Relaxed point defects in AlCuO2 (P63/mmc)

Each is one defect in a periodic cell, named by the atoms that it adds and removes. Nearby atoms may have rearranged, and its site needn't be the most stable one. Unless it was free, the lattice is the bulk crystal's, which may come from another functional.

Al in place of one O atom (Al25Cu24O47, charge -1, atomic moments summing to 1.3 μB), loosely relaxed in r2SCAN:
96
Lattice="8.5348 4.9276 0 0 9.8551 0 0 0 11.2951" pbc="T T T"
Al 7.119 7.381 0.033
O 1.469 4.107 0.891
O 4.289 4.077 0.926
O 2.869 6.54 0.923
O 5.673 6.534 0.925
O 0.03 6.554 0.922
O 1.488 8.959 0.885
O 4.296 9.01 0.927
O 7.111 9.079 0.868
O 2.931 11.463 0.885
O 5.709 11.489 0.917
O 7.117 13.898 0.895
Al 0.249 1.373 2.118
Cu 6.922 9.582 2.726
Cu 2.725 1.625 2.793
Cu 1.313 3.866 2.79
Cu 4.249 4.105 2.793
Cu 7.253 4.28 2.794
Cu 5.726 6.496 2.821
Cu 0.041 6.602 2.79
Cu 2.865 6.562 2.789
Cu 4.284 9.02 2.794
Cu 1.393 9.079 2.792
Cu 5.601 11.604 2.784
Cu 7.752 7.639 3.414
O 5.674 11.505 4.648
O 1.401 4.094 4.714
O 4.251 4.099 4.66
O 7.104 4.114 4.696
O 2.838 6.562 4.653
O 5.683 6.561 4.734
O 1.423 9.022 4.691
O 4.273 9.022 4.663
O 7.098 9.052 4.739
O 2.838 11.49 4.694
O 8.529 11.5 4.656
O 8.508 6.569 4.931
Al 4.25 2.455 5.616
Al 2.826 4.918 5.611
Al 5.672 4.912 5.636
Al 1.421 7.391 5.614
Al 4.257 7.376 5.623
Al 2.843 9.846 5.621
Al 5.68 9.856 5.634
Al 7.102 12.326 5.606
Al 1.415 2.453 5.688
Al 8.531 9.863 5.651
Al 8.529 14.774 5.672
Al 7.096 7.357 5.838
O 2.847 3.281 6.596
O 4.234 5.729 6.589
O 1.419 5.765 6.584
O 2.853 8.196 6.578
O 5.656 8.215 6.632
O 1.465 10.636 6.638
O 4.275 10.665 6.578
O 7.098 10.705 6.584
O 5.667 13.12 6.577
O 8.531 13.123 6.587
O 7.052 5.689 6.689
O 8.523 8.266 6.687
Cu 2.875 3.279 8.44
Cu 4.259 5.717 8.443
Cu 1.439 5.751 8.438
Cu 0.015 8.177 8.434
Cu 2.87 8.183 8.433
Cu 4.291 10.651 8.431
Cu 7.122 10.703 8.435
Cu 5.684 13.12 8.433
Cu 0.011 3.301 8.518
Cu 7.08 5.703 8.516
Cu 5.664 8.201 8.478
Cu 1.482 10.629 8.464
O 2.885 3.263 10.286
O 1.446 5.726 10.291
O 4.289 5.715 10.3
O 0.031 8.174 10.283
O 2.886 8.177 10.286
O 5.706 8.179 10.315
O 1.456 10.646 10.303
O 4.305 10.645 10.281
O 7.143 10.678 10.282
O 5.71 13.122 10.287
O 0.022 3.223 10.36
O 7.151 5.744 10.355
Al 1.481 2.44 11.248
Al 1.458 7.352 11.249
Al 0.034 9.799 11.221
Al 5.711 9.839 11.234
Al 4.304 12.299 11.244
Al 0.029 4.906 11.272
Al 2.873 4.902 11.265
Al 5.712 4.899 11.282
Al 4.288 7.361 11.269
Al 2.887 9.819 11.26
Al 7.137 12.293 11.257

Al in place of one O atom (Al25Cu24O47, charge -3), loosely relaxed in r2SCAN:
96
Lattice="8.5348 4.9276 0 0 9.8551 0 0 0 11.2951" pbc="T T T"
Al 1.504 2.46 0.001
Al 0.044 9.787 0
Al 7.173 7.357 0.157
O 1.541 8.919 0.848
O 3.006 11.452 0.845
O 4.303 4.065 0.912
O 1.51 4.169 0.863
O 2.887 6.547 0.9
O 5.629 6.515 0.898
O 0.054 6.56 0.91
O 4.317 9.006 0.916
O 7.13 9.114 0.896
O 5.732 11.473 0.901
O 7.103 13.855 0.865
Al 0.385 1.419 2.083
Cu 2.731 1.632 2.79
Cu 1.086 3.591 2.792
Cu 4.238 4.044 2.783
Cu 7.392 4.66 2.795
Cu 5.393 6.372 2.798
Cu 0.042 6.628 2.782
Cu 2.825 6.63 2.774
Cu 4.277 9.028 2.79
Cu 1.375 9.137 2.791
Cu 7.13 9.407 2.796
Cu 5.622 11.487 2.774
Cu 7.447 7.214 3.319
O 1.385 4.12 4.726
O 4.237 4.107 4.657
O 7.081 4.128 4.727
O 2.823 6.579 4.651
O 1.422 9.028 4.725
O 4.264 9.033 4.67
O 2.848 11.498 4.724
O 5.669 11.509 4.65
O 8.517 11.521 4.655
O 5.649 6.581 4.756
O 7.08 9.057 4.759
O 8.483 6.599 4.958
Al 4.243 2.464 5.612
Al 2.806 4.929 5.593
Al 5.665 4.927 5.638
Al 1.408 7.408 5.611
Al 4.244 7.393 5.632
Al 2.831 9.862 5.625
Al 5.673 9.872 5.632
Al 8.522 9.875 5.639
Al 7.09 12.347 5.593
Al 1.405 2.476 5.667
Al 8.514 4.935 5.666
Al 7.092 7.399 5.846
O 2.838 3.298 6.595
O 5.645 3.274 6.577
O 4.21 5.734 6.584
O 1.408 5.79 6.578
O 2.849 8.206 6.582
O 1.454 10.657 6.65
O 4.274 10.673 6.583
O 7.094 10.729 6.584
O 8.518 13.137 6.593
O 7.031 5.721 6.708
O 5.643 8.237 6.65
O 8.516 8.293 6.707
Cu 2.87 3.282 8.437
Cu 4.251 5.712 8.434
Cu 1.433 5.772 8.426
Cu 0.014 8.189 8.435
Cu 2.9 8.188 8.426
Cu 4.315 10.639 8.427
Cu 7.135 10.708 8.434
Cu 5.674 13.119 8.425
Cu 0.004 3.316 8.539
Cu 7.084 5.731 8.54
Cu 5.692 8.209 8.5
Cu 1.476 10.647 8.479
O 2.903 3.262 10.273
O 1.468 5.744 10.264
O 4.301 5.701 10.277
O 0.049 8.175 10.272
O 2.925 8.174 10.261
O 5.751 8.176 10.337
O 4.341 10.627 10.262
O 1.469 10.651 10.312
O 7.171 10.673 10.277
O 5.718 13.104 10.263
O 0.036 3.232 10.377
O 7.175 5.745 10.378
Al 1.479 7.352 11.227
Al 4.311 7.361 11.244
Al 5.738 9.832 11.244
Al 4.332 12.291 11.227
Al 0.06 4.908 11.278
Al 2.895 4.905 11.255
Al 5.736 4.885 11.28
Al 2.905 9.82 11.252
Al 7.156 12.288 11.256

Al in place of one O atom (Al25Cu24O47, charge +2, atomic moments summing to 0.7 μB), loosely relaxed in r2SCAN:
96
Lattice="8.5348 4.9276 0 0 9.8551 0 0 0 11.2951" pbc="T T T"
Al 5.694 4.916 0.013
Al 2.842 9.842 0.012
O 2.834 1.655 0.943
O 1.365 4.069 0.943
O 0.001 6.526 0.926
O 5.703 6.583 0.944
O 7.171 8.999 0.936
O 4.264 4.104 0.969
O 2.847 6.551 0.962
O 1.427 9 0.969
O 4.274 9.032 0.969
O 5.69 11.48 0.961
O 7.109 13.93 0.972
Al 8.532 8.315 2.062
Cu 8.534 6.17 2.688
Cu 2.783 1.66 2.812
Cu 4.344 4.122 2.833
Cu 0 6.473 2.805
Cu 2.901 6.642 2.826
Cu 5.753 6.592 2.813
Cu 1.417 8.997 2.83
Cu 4.191 9.049 2.833
Cu 5.633 11.57 2.827
Cu 7.112 13.929 2.832
Cu 1.87 4.407 2.926
Cu 6.664 9.336 2.93
O 0 1.609 4.668
O 2.84 1.644 4.669
O 1.45 4.121 4.732
O 4.275 4.113 4.682
O 7.109 4.104 4.677
O 2.852 6.576 4.676
O 5.693 6.572 4.669
O 1.423 9.031 4.677
O 4.259 9.04 4.682
O 7.084 9.047 4.736
O 5.681 11.503 4.678
O 8.534 11.492 4.668
Al 1.415 2.454 5.627
Al 4.265 2.465 5.646
Al 0 4.928 5.649
Al 1.42 7.395 5.641
Al 4.269 7.393 5.646
Al 7.12 7.382 5.628
Al 7.114 12.323 5.642
Al 0 0.007 5.652
Al 2.852 4.93 5.685
Al 5.696 4.932 5.652
Al 2.839 9.859 5.651
Al 5.683 9.857 5.687
O 0.001 3.277 6.595
O 2.857 3.274 6.605
O 5.691 3.288 6.603
O 7.108 5.747 6.616
O 1.423 5.767 6.605
O 4.273 5.753 6.605
O 0 8.215 6.595
O 2.843 8.214 6.602
O 5.678 8.202 6.606
O 1.427 10.674 6.615
O 4.261 10.68 6.605
O 7.113 10.694 6.605
Cu -0.001 3.228 8.446
Cu 2.874 3.287 8.444
Cu 1.45 5.762 8.443
Cu 5.66 8.214 8.445
Cu 7.086 10.693 8.443
Cu 8.534 13.13 8.45
Cu 5.698 3.293 8.463
Cu 7.142 5.733 8.482
Cu 4.295 5.755 8.46
Cu 2.839 8.219 8.462
Cu 1.395 10.658 8.481
Cu 4.239 10.682 8.46
O 0.002 3.226 10.346
O 2.876 3.31 10.313
O 1.455 5.73 10.308
O 4.299 5.755 10.33
O 0 8.169 10.323
O 2.839 8.211 10.337
O 5.66 8.237 10.313
O 4.238 10.682 10.33
O 7.081 10.66 10.306
O 5.698 13.14 10.338
O 1.369 0.813 10.387
O 7.168 5.741 10.389
Al 0 4.972 11.134
Al 1.511 2.457 11.17
Al 7.026 7.387 11.17
Al 2.887 4.942 11.258
Al 1.43 7.371 11.285
Al 4.254 7.391 11.289
Al 0.001 9.755 11.29
Al 5.651 9.87 11.258
Al 4.284 12.318 11.289
Al 7.107 12.298 11.286

Al in place of one O atom (Al25Cu24O47, charge -2, atomic moments summing to 0.6 μB), loosely relaxed in r2SCAN:
96
Lattice="8.5348 4.9276 0 0 9.8551 0 0 0 11.2951" pbc="T T T"
Al 7.148 7.369 0.082
O 7.119 9.09 0.831
O 1.476 4.113 0.887
O 4.29 4.071 0.921
O 2.875 6.533 0.916
O 5.66 6.518 0.919
O 0.038 6.556 0.911
O 1.51 8.932 0.862
O 4.305 9.004 0.919
O 2.945 11.459 0.874
O 5.709 11.488 0.911
O 7.109 13.885 0.89
Al 0.22 1.402 2.191
Cu 6.957 9.76 2.67
Cu 2.681 1.616 2.789
Cu 1.263 3.849 2.787
Cu 4.247 4.097 2.791
Cu 7.275 4.289 2.795
Cu 5.698 6.463 2.82
Cu 0.09 6.646 2.789
Cu 2.864 6.577 2.789
Cu 4.31 9.018 2.792
Cu 1.359 9.151 2.79
Cu 5.548 11.645 2.785
Cu 7.623 7.755 3.36
O 1.403 4.093 4.717
O 4.25 4.094 4.664
O 7.098 4.107 4.704
O 5.675 6.55 4.741
O 2.839 6.555 4.661
O 1.431 9.008 4.711
O 4.276 9.016 4.668
O 2.845 11.484 4.704
O 5.674 11.5 4.655
O 8.531 11.499 4.665
O 7.098 9.033 4.797
O 8.498 6.576 4.904
Al 2.824 4.91 5.61
Al 5.673 4.907 5.64
Al 1.421 7.39 5.618
Al 4.258 7.37 5.627
Al 2.841 9.839 5.62
Al 5.68 9.846 5.641
Al 4.248 12.304 5.617
Al 7.103 12.324 5.607
Al 1.411 2.447 5.671
Al 8.532 9.855 5.656
Al 8.531 14.776 5.655
Al 7.1 7.36 5.824
O 2.846 3.275 6.598
O 4.231 5.718 6.59
O 1.42 5.762 6.585
O 2.857 8.189 6.583
O 5.649 8.201 6.647
O 1.459 10.638 6.637
O 4.275 10.658 6.582
O 7.099 10.71 6.588
O 5.662 13.116 6.58
O 8.527 13.124 6.593
O 0.004 3.322 6.693
O 7.058 5.691 6.687
Cu 2.869 3.269 8.442
Cu 1.441 5.742 8.435
Cu 4.259 5.71 8.441
Cu 0.01 8.186 8.437
Cu 2.885 8.174 8.432
Cu 4.293 10.64 8.431
Cu 7.126 10.707 8.432
Cu 5.683 13.118 8.432
Cu 0.023 3.289 8.518
Cu 7.088 5.705 8.519
Cu 5.67 8.179 8.488
Cu 1.473 10.631 8.468
O 2.886 3.26 10.286
O 1.453 5.724 10.283
O 4.291 5.703 10.291
O 0.031 8.178 10.281
O 2.902 8.168 10.275
O 5.714 8.164 10.319
O 1.457 10.645 10.31
O 4.31 10.636 10.276
O 7.148 10.687 10.27
O 5.708 13.118 10.281
O 0.037 3.221 10.352
O 7.16 5.735 10.361
Al 1.466 7.349 11.239
Al 5.718 9.831 11.224
Al 4.306 12.293 11.24
Al 1.476 2.432 11.272
Al 0.034 4.902 11.261
Al 2.877 4.898 11.265
Al 5.716 4.895 11.276
Al 4.296 7.353 11.264
Al 0.045 9.8 11.266
Al 2.889 9.812 11.264
Al 7.141 12.292 11.253

Al in place of one Cu atom (Al25Cu23O48, charge +2), relaxed in r2SCAN:
96
Lattice="8.5348 4.9276 0 0 9.8551 0 0 0 11.2951" pbc="T T T"
O 2.834 1.646 0.975
O 1.419 4.093 0.977
O 4.271 4.108 0.974
O 7.122 4.115 0.978
O 0 6.566 0.973
O 2.845 6.568 0.973
O 5.702 6.573 0.975
O 1.414 9.04 0.975
O 4.265 9.035 0.972
O 7.114 9.021 0.974
O 5.69 11.498 0.974
O 0 1.641 1.054
Cu 2.817 1.647 2.823
Cu 1.41 4.073 2.822
Cu 4.272 4.108 2.823
Cu 7.134 4.133 2.824
Cu -0.001 6.565 2.823
Cu 2.842 6.562 2.823
Cu 5.72 6.575 2.822
Al 8.516 6.591 2.822
Cu 4.261 9.036 2.823
Cu 7.122 9.006 2.822
Cu 1.406 9.052 2.823
Cu 5.692 11.505 2.823
O 0 1.643 4.59
O 2.833 1.646 4.67
O 1.418 4.093 4.668
O 4.271 4.108 4.672
O 7.121 4.114 4.67
O -0.001 6.565 4.673
O 2.845 6.567 4.674
O 5.701 6.573 4.67
O 1.413 9.04 4.672
O 4.263 9.035 4.674
O 7.115 9.021 4.671
O 5.689 11.498 4.674
Al 4.273 2.467 5.649
Al 0 4.925 5.649
Al 2.853 4.929 5.649
Al 5.691 4.928 5.649
Al 1.422 7.381 5.649
Al 4.261 7.395 5.648
Al 2.844 9.854 5.648
Al 5.681 9.857 5.648
Al 7.113 12.308 5.649
Al 1.442 2.473 5.671
Al 7.093 7.401 5.673
Al 0.001 9.832 5.67
O 1.406 0.83 6.589
O 0 3.264 6.589
O 2.853 3.289 6.604
O 1.424 5.735 6.6
O 4.276 5.754 6.599
O 7.131 5.757 6.589
O 0 8.201 6.602
O 2.836 8.214 6.599
O 5.682 8.216 6.603
O 4.26 10.682 6.599
O 7.111 10.663 6.6
O 5.7 13.144 6.598
Cu 1.407 0.829 8.471
Cu 0.001 3.267 8.47
Cu 2.858 3.293 8.471
Cu 1.424 5.736 8.471
Cu 4.277 5.756 8.471
Cu 7.128 5.756 8.47
Cu 2.834 8.214 8.47
Cu 5.676 8.22 8.47
Cu 4.26 10.684 8.47
Cu 7.109 10.664 8.471
Cu 5.701 13.144 8.47
Cu 8.534 13.123 8.471
O 2.853 3.29 10.339
O 5.7 3.29 10.342
O 1.423 5.737 10.342
O 4.277 5.755 10.342
O -0.001 8.202 10.339
O 2.835 8.215 10.34
O 5.681 8.217 10.338
O 4.258 10.683 10.341
O 7.111 10.665 10.342
O 1.406 0.83 10.352
O 0 3.265 10.352
O 7.13 5.758 10.352
Al 1.442 2.473 11.27
Al 4.275 2.467 11.293
Al -0.001 4.926 11.292
Al 2.853 4.932 11.292
Al 5.691 4.928 11.292
Al 1.423 7.383 11.293
Al 4.259 7.396 11.293
Al 7.093 7.402 11.267
Al 0.001 9.832 11.272
Al 2.844 9.854 11.293
Al 5.681 9.859 11.292
Al 7.112 12.31 11.293

One Cu vacancy (Al46Cu45O92, charge -1), relaxed in r2SCAN:
183
Lattice="11.3797 4.9276 0 -2.8449 4.9276 -11.2951 -4.2674 12.3189 0" pbc="T T T"
Al -2.846 4.97 -11.256
Al -1.457 7.375 -11.255
Al 7.146 12.303 -11.257
O -2.846 6.573 -10.363
O 0.01 6.568 -10.33
O -1.422 9.047 -10.33
O 1.423 9.037 -10.336
O 4.264 9.034 -10.338
O 7.103 9.032 -10.33
O -2.843 11.505 -10.337
O 0.002 11.502 -10.336
O 2.844 11.501 -10.337
O 5.681 11.496 -10.331
O -4.265 13.963 -10.337
O -1.42 13.964 -10.336
O 1.425 13.964 -10.335
O 4.268 13.964 -10.336
O 7.113 13.974 -10.33
O -5.681 16.424 -10.329
O -2.84 16.425 -10.337
O 0.003 16.427 -10.335
O 2.847 16.428 -10.336
O 5.69 16.43 -10.336
O -1.419 18.891 -10.337
O 1.425 18.889 -10.337
O 4.268 18.892 -10.336
Cu -1.398 4.081 -8.471
Cu 0.037 6.565 -8.471
Cu 2.844 6.573 -8.472
Cu 1.417 9.033 -8.472
Cu 4.269 9.036 -8.473
Cu 7.086 9.008 -8.472
Cu -1.411 9.072 -8.471
Cu -2.846 11.497 -8.472
Cu 0 11.497 -8.471
Cu 2.846 11.498 -8.472
Cu 5.652 11.49 -8.473
Cu -4.269 13.964 -8.472
Cu -1.423 13.963 -8.471
Cu 1.425 13.962 -8.471
Cu 4.276 13.96 -8.472
Cu 7.101 14.001 -8.471
Cu -2.848 16.429 -8.472
Cu 0.001 16.429 -8.471
Cu 2.849 16.43 -8.472
Cu 5.692 16.428 -8.472
Cu 1.425 18.893 -8.472
Cu 4.268 18.899 -8.472
O -1.414 4.104 -6.613
O -2.845 6.573 -6.579
O 0.009 6.568 -6.613
O 2.847 6.572 -6.607
O 5.69 6.57 -6.607
O -1.423 9.047 -6.613
O 1.422 9.037 -6.607
O 4.264 9.034 -6.607
O 7.103 9.031 -6.613
O -2.844 11.504 -6.606
O 0.002 11.501 -6.607
O 2.843 11.5 -6.607
O 5.681 11.495 -6.614
O -4.266 13.963 -6.607
O -1.42 13.964 -6.607
O 1.424 13.965 -6.607
O 4.267 13.964 -6.607
O 7.112 13.975 -6.612
O -2.84 16.426 -6.606
O 0.002 16.427 -6.607
O 2.846 16.428 -6.608
O 5.689 16.429 -6.606
O 4.267 18.892 -6.607
Al -1.457 7.374 -5.687
Al 8.535 9.897 -5.686
Al 7.146 12.302 -5.687
Al -1.425 2.475 -5.647
Al -0.002 4.931 -5.647
Al 2.845 4.93 -5.646
Al 1.414 7.391 -5.647
Al 4.267 7.393 -5.648
Al 7.116 7.402 -5.646
Al -2.845 9.856 -5.645
Al -0.006 9.85 -5.647
Al 2.843 9.856 -5.648
Al 5.691 9.858 -5.647
Al -4.267 12.323 -5.647
Al -1.421 12.321 -5.647
Al 1.424 12.319 -5.647
Al 4.276 12.319 -5.648
Al -2.844 14.785 -5.646
Al 0.002 14.785 -5.645
Al 2.849 14.784 -5.648
Al 5.697 14.78 -5.646
Al 1.425 17.25 -5.647
Al 4.27 17.251 -5.648
O 0.006 3.284 -4.689
O -1.403 5.74 -4.677
O 1.429 5.749 -4.687
O 4.269 5.749 -4.686
O 7.114 5.752 -4.687
O -2.845 8.238 -4.677
O -0.011 8.208 -4.697
O 2.842 8.212 -4.687
O 5.685 8.21 -4.686
O 8.535 8.228 -4.693
O -1.42 10.684 -4.687
O 1.42 10.677 -4.687
O 4.261 10.676 -4.687
O 7.092 10.667 -4.677
O -2.842 13.145 -4.688
O 0.003 13.143 -4.686
O 2.847 13.141 -4.688
O 5.701 13.136 -4.697
O -1.419 15.605 -4.683
O 1.425 15.606 -4.686
O 4.27 15.606 -4.688
O 7.112 15.614 -4.684
O 5.691 18.074 -4.69
Cu 0.001 3.295 -2.826
Cu 2.836 3.285 -2.816
Cu -1.416 5.75 -2.822
Cu 4.265 5.749 -2.823
Cu 1.423 5.752 -2.824
Cu 7.114 5.753 -2.824
Cu -2.845 8.226 -2.822
Cu -0.008 8.212 -2.832
Cu 2.843 8.214 -2.825
Cu 5.692 8.213 -2.823
Cu 8.544 8.221 -2.824
Cu -1.421 10.68 -2.824
Cu 1.422 10.677 -2.825
Cu 4.268 10.677 -2.825
Cu 7.109 10.674 -2.822
Cu -2.838 13.141 -2.825
Cu 0.002 13.143 -2.822
Cu 2.849 13.141 -2.825
Cu 5.703 13.14 -2.831
Cu 1.421 15.605 -2.823
Cu 4.27 15.605 -2.825
Cu 7.113 15.621 -2.816
Cu 5.684 18.07 -2.827
O 0 3.311 -0.97
O 2.833 3.281 -0.95
O 5.687 3.285 -0.961
O 4.265 5.75 -0.96
O 7.106 5.749 -0.962
O 9.937 5.741 -0.972
O -1.423 5.759 -0.96
O 1.424 5.758 -0.961
O -2.844 8.22 -0.959
O 0.002 8.217 -0.964
O 2.847 8.217 -0.961
O 5.691 8.215 -0.96
O 8.546 8.21 -0.954
O -1.417 10.676 -0.961
O 1.427 10.678 -0.962
O 4.27 10.679 -0.96
O 7.115 10.679 -0.958
O -2.825 13.132 -0.97
O 0.007 13.14 -0.96
O 2.847 13.14 -0.962
O 5.693 13.144 -0.963
O 4.263 15.602 -0.962
O 7.113 15.621 -0.951
Al 4.259 2.465 0
Al 0 4.929 -0.001
Al 2.839 4.924 0
Al 5.688 4.929 0
Al 8.536 4.931 -0.002
Al -1.422 7.396 -0.001
Al 1.424 7.394 -0.002
Al 4.269 7.392 0
Al 7.121 7.392 -0.002
Al -2.847 9.867 -0.001
Al 0.001 9.857 -0.002
Al 2.848 9.858 0
Al 5.694 9.857 0
Al 8.542 9.852 -0.001
Al -1.424 12.322 -0.001
Al 1.424 12.321 -0.001
Al 4.271 12.323 -0.002
Al 7.115 12.324 -0.001
Al 2.845 14.784 -0.001
Al 5.694 14.794 -0.002
